Relaxed structures from a DFT study of H2 adsorbed on bare β-Ga2O3(010)

They can include metastable forms and reference structures, such as a clean host or a free molecule. Learned potentials proposed many of the starting structures, and made any amorphous part.

A slab (Ga48H2O72), relaxed in r2SCAN+rVV10 with the first 40 atoms held:
122
Lattice="11.595 0 0 -2.9132 11.8541 0 0 0 25" pbc="T T F"
O 1.456 0.069 5.014
O 7.253 0.069 5.014
O 1.499 3.641 5.036
O 7.296 3.641 5.036
O 4.134 3.983 5
O 9.931 3.983 5
O -1.263 7.878 5.001
O 4.535 7.878 5.001
O 1.372 8.219 5.035
O 7.17 8.219 5.035
O 1.415 11.791 5.014
O 7.213 11.791 5.014
Ga 1.415 1.8 5.404
Ga 7.213 1.8 5.404
Ga -0.049 4.481 5.366
Ga 5.748 4.481 5.366
Ga 2.92 7.38 5.366
Ga 8.718 7.38 5.366
Ga 1.456 10.06 5.404
Ga 7.253 10.06 5.404
Ga 4.34 0.983 6.488
Ga 10.137 0.983 6.488
Ga 3.006 4.064 6.47
Ga 8.803 4.064 6.47
Ga -0.135 7.796 6.471
Ga 5.663 7.796 6.471
Ga -1.469 10.877 6.488
Ga 4.329 10.877 6.488
O 0.099 5.854 6.574
O 5.896 5.854 6.574
O 2.772 6.006 6.574
O 8.57 6.006 6.574
O 0.068 2.008 6.723
O 5.866 2.008 6.723
O 2.818 2.07 6.684
O 8.616 2.07 6.684
O 0.053 9.79 6.684
O 5.85 9.79 6.684
O 2.803 9.852 6.723
O 8.6 9.852 6.723
O 4.293 0.009 8.096
O 7.291 0.001 8.088
O 10.088 0.004 8.089
O 1.558 3.878 8.127
O 7.356 3.881 8.127
O 4.183 4.072 8.056
O 9.982 4.073 8.06
O -1.316 7.787 8.06
O 4.483 7.792 8.06
O 1.307 7.982 8.127
O 7.107 7.982 8.128
O -1.418 11.852 8.09
Ga 1.327 1.906 8.246
Ga 7.125 1.909 8.245
Ga 0.006 4.921 8.196
Ga 5.802 4.921 8.195
Ga 2.863 6.943 8.192
Ga 8.659 6.937 8.195
Ga 1.544 9.956 8.242
Ga 7.343 9.952 8.243
Ga 3 4.025 9.549
Ga 4.321 1.02 9.614
Ga 10.118 1.014 9.601
Ga 8.799 4.022 9.553
Ga -0.135 7.83 9.55
Ga 5.663 7.837 9.554
Ga -1.45 10.846 9.603
Ga 4.346 10.85 9.6
O 0.146 1.853 9.741
O 5.942 1.862 9.736
O 2.765 2.053 9.668
O 8.567 2.056 9.664
O 0.035 5.926 9.713
O 2.827 5.934 9.702
O 5.836 5.934 9.705
O 8.632 5.931 9.709
O 0.104 9.797 9.673
O 5.9 9.806 9.674
O 2.734 9.983 9.733
O 8.525 9.996 9.737
O 1.512 3.855 11.115
O 4.261 3.944 11.052
O 7.303 3.861 11.115
O 10.058 3.92 11.077
O -1.391 7.937 11.078
O 4.398 7.937 11.084
O 1.37 7.995 11.13
O 7.155 7.998 11.115
O 4.222 0.054 11.209
O 10.02 0.079 11.222
O -1.358 11.767 11.229
O 4.435 11.781 11.22
Ga 1.33 1.861 11.333
Ga 7.093 1.873 11.334
Ga -0.007 4.939 11.313
Ga 5.785 4.952 11.305
Ga 2.884 6.889 11.312
Ga 8.677 6.91 11.309
Ga 1.548 9.977 11.308
Ga 7.339 9.993 11.322
Ga 10.169 1.459 12.423
Ga 2.934 4.108 12.384
Ga 8.708 4.133 12.392
Ga -0.044 7.715 12.396
Ga 5.753 7.724 12.394
Ga -1.517 10.381 12.421
Ga 4.284 10.406 12.424
Ga 4.364 1.333 12.517
O 2.841 2.273 12.746
O 0.192 1.938 12.797
O 5.968 1.936 12.795
O 8.622 2.296 12.766
O 2.872 5.84 12.783
O 8.668 5.864 12.782
O -0.004 5.987 12.785
O 5.796 5.995 12.783
O 0.031 9.55 12.779
O 5.823 9.562 12.769
O 8.46 9.905 12.796
O 2.649 9.983 12.817
H 1.415 11.479 13.934
H 3.944 0.191 14.276

A slab (Ga48H2O72), relaxed in r2SCAN+rVV10 with the first 40 atoms held:
122
Lattice="11.595 0 0 -2.9132 11.8541 0 0 0 25" pbc="T T F"
O 1.456 0.069 5.014
O 7.253 0.069 5.014
O 1.499 3.641 5.036
O 7.296 3.641 5.036
O 4.134 3.983 5
O 9.931 3.983 5
O -1.263 7.878 5.001
O 4.535 7.878 5.001
O 1.372 8.219 5.035
O 7.17 8.219 5.035
O 1.415 11.791 5.014
O 7.213 11.791 5.014
Ga 1.415 1.8 5.404
Ga 7.213 1.8 5.404
Ga -0.049 4.481 5.366
Ga 5.748 4.481 5.366
Ga 2.92 7.38 5.366
Ga 8.718 7.38 5.366
Ga 1.456 10.06 5.404
Ga 7.253 10.06 5.404
Ga 4.34 0.983 6.488
Ga 10.137 0.983 6.488
Ga 3.006 4.064 6.47
Ga 8.803 4.064 6.47
Ga -0.135 7.796 6.471
Ga 5.663 7.796 6.471
Ga -1.469 10.877 6.488
Ga 4.329 10.877 6.488
O 0.099 5.854 6.574
O 5.896 5.854 6.574
O 2.772 6.006 6.574
O 8.57 6.006 6.574
O 0.068 2.008 6.723
O 5.866 2.008 6.723
O 2.818 2.07 6.684
O 8.616 2.07 6.684
O 0.053 9.79 6.684
O 5.85 9.79 6.684
O 2.803 9.852 6.723
O 8.6 9.852 6.723
O 1.493 0.001 8.09
O 4.291 0.004 8.088
O 7.291 0.001 8.089
O 10.088 0.006 8.091
O 1.559 3.879 8.13
O 7.357 3.879 8.129
O 4.182 4.072 8.063
O 9.982 4.072 8.06
O -1.314 7.788 8.06
O 4.484 7.789 8.059
O 1.31 7.98 8.127
O 7.108 7.981 8.128
Ga 1.327 1.909 8.247
Ga 7.125 1.908 8.245
Ga 0.006 4.921 8.195
Ga 5.802 4.92 8.195
Ga 2.864 6.939 8.193
Ga 8.662 6.938 8.195
Ga 1.543 9.951 8.243
Ga 7.342 9.953 8.245
Ga 4.321 1.014 9.598
Ga 10.121 1.014 9.603
Ga 3 4.025 9.561
Ga 8.801 4.025 9.552
Ga -0.132 7.834 9.553
Ga 5.666 7.835 9.552
Ga -1.452 10.848 9.603
Ga 4.345 10.845 9.601
O 0.146 1.862 9.742
O 5.941 1.863 9.738
O 2.769 2.056 9.668
O 8.566 2.056 9.671
O 0.037 5.927 9.71
O 2.833 5.932 9.705
O 5.834 5.928 9.709
O 8.629 5.932 9.709
O 0.101 9.805 9.668
O 5.9 9.805 9.669
O 2.727 9.994 9.735
O 8.523 9.998 9.738
O 1.515 3.863 11.124
O 4.261 3.927 11.085
O 7.302 3.86 11.12
O 10.058 3.928 11.076
O -1.394 7.937 11.075
O 4.405 7.936 11.071
O 1.356 7.999 11.111
O 7.157 7.997 11.117
O 4.226 0.074 11.214
O 10.023 0.079 11.223
O -1.36 11.779 11.225
O 4.44 11.78 11.219
Ga 1.324 1.869 11.336
Ga 7.117 1.867 11.329
Ga -0.006 4.949 11.312
Ga 5.786 4.952 11.31
Ga 2.877 6.912 11.303
Ga 8.679 6.91 11.31
Ga 1.546 9.99 11.324
Ga 7.345 9.992 11.327
Ga 4.375 1.443 12.424
Ga 10.172 1.45 12.431
Ga 2.925 4.132 12.413
Ga 8.712 4.133 12.392
Ga -0.046 7.726 12.393
Ga 5.75 7.731 12.39
Ga -1.51 10.404 12.429
Ga 4.286 10.411 12.428
O 2.824 2.278 12.747
O 0.19 1.946 12.802
O 5.991 1.925 12.802
O 8.627 2.294 12.763
O 2.854 5.871 12.774
O 8.653 5.863 12.784
O -0.017 5.997 12.785
O 5.78 6 12.787
O 0.036 9.564 12.765
O 5.831 9.568 12.763
O 2.672 9.916 12.796
O 8.469 9.915 12.799
H 4.518 4.526 14.256
H 4.307 3.846 14.498

A slab (Ga48H2O72), relaxed in r2SCAN+rVV10 with the first 40 atoms held:
122
Lattice="11.595 0 0 -2.9132 11.8541 0 0 0 25" pbc="T T F"
O 1.456 0.069 5.014
O 7.253 0.069 5.014
O 1.499 3.641 5.036
O 7.296 3.641 5.036
O 4.134 3.983 5
O 9.931 3.983 5
O -1.263 7.878 5.001
O 4.535 7.878 5.001
O 1.372 8.219 5.035
O 7.17 8.219 5.035
O 1.415 11.791 5.014
O 7.213 11.791 5.014
Ga 1.415 1.8 5.404
Ga 7.213 1.8 5.404
Ga -0.049 4.481 5.366
Ga 5.748 4.481 5.366
Ga 2.92 7.38 5.366
Ga 8.718 7.38 5.366
Ga 1.456 10.06 5.404
Ga 7.253 10.06 5.404
Ga 4.34 0.983 6.488
Ga 10.137 0.983 6.488
Ga 3.006 4.064 6.47
Ga 8.803 4.064 6.47
Ga -0.135 7.796 6.471
Ga 5.663 7.796 6.471
Ga -1.469 10.877 6.488
Ga 4.329 10.877 6.488
O 0.099 5.854 6.574
O 5.896 5.854 6.574
O 2.772 6.006 6.574
O 8.57 6.006 6.574
O 0.068 2.008 6.723
O 5.866 2.008 6.723
O 2.818 2.07 6.684
O 8.616 2.07 6.684
O 0.053 9.79 6.684
O 5.85 9.79 6.684
O 2.803 9.852 6.723
O 8.6 9.852 6.723
O 4.296 0.021 8.125
O 7.298 0.006 8.067
O 1.556 3.883 8.123
O 7.333 3.885 8.138
O 4.174 4.098 8.054
O 9.971 4.071 8.057
O -1.324 7.786 8.053
O 4.488 7.798 8.075
O 1.295 7.984 8.116
O 7.114 7.986 8.129
O -1.423 11.841 8.092
O 7.179 11.847 8.085
Ga -0.003 4.91 8.191
Ga 5.789 4.946 8.209
Ga 8.659 6.927 8.191
Ga 2.86 6.958 8.189
Ga 1.531 9.97 8.219
Ga 7.342 9.955 8.241
Ga 1.338 1.9 8.257
Ga 7.121 1.913 8.254
Ga 2.98 4.039 9.543
Ga -0.142 7.802 9.533
Ga 10.126 1.004 9.599
O 8.582 2.035 9.631
Ga 8.787 3.987 9.553
Ga 5.694 7.862 9.55
Ga -1.471 10.855 9.614
Ga 4.313 10.876 9.568
Ga 4.306 1.012 9.7
O 2.764 2.054 9.651
O 0.03 5.91 9.71
O 8.619 5.907 9.693
O 2.848 5.98 9.715
O 5.81 5.973 9.73
O 0.079 9.786 9.661
O 5.868 9.798 9.679
O 2.727 9.937 9.721
O 8.516 9.986 9.743
O 0.155 1.834 9.751
O 5.966 1.788 9.751
O 4.246 3.973 10.989
O 7.291 3.83 11.083
O 1.507 3.87 11.093
O 10.041 3.909 11.085
O -1.394 7.911 11.056
O 1.358 7.989 11.121
O 7.172 7.983 11.105
O 9.987 0.041 11.214
O 4.36 8.101 11.249
Ga 1.421 9.974 11.197
O -1.359 11.771 11.234
Ga -0.015 4.921 11.318
Ga 5.782 4.904 11.293
Ga 2.88 6.891 11.34
Ga 8.694 6.868 11.288
O 4.361 11.637 11.266
O 1.329 11.852 11.254
Ga 6.972 1.814 11.41
Ga 1.346 1.878 11.368
Ga 7.402 9.982 11.356
Ga 4.359 10.021 12.149
Ga 10.118 1.428 12.412
Ga 2.97 4.062 12.365
Ga 8.667 4.094 12.376
Ga -0.066 7.704 12.381
Ga 5.864 7.66 12.453
Ga -1.474 10.454 12.488
O 5.771 2.034 12.727
O 8.552 2.248 12.74
O 2.816 2.254 12.667
O 0.135 1.924 12.786
O 2.884 5.806 12.774
O 8.632 5.833 12.767
O 5.778 5.938 12.778
O -0.02 5.983 12.785
O 0.052 9.543 12.759
O 2.666 9.786 12.788
O 8.521 9.89 12.823
Ga 4.27 1.077 12.867
O 5.911 9.48 12.866
H 2.33 10.398 13.463
H 4.038 0.059 14.028
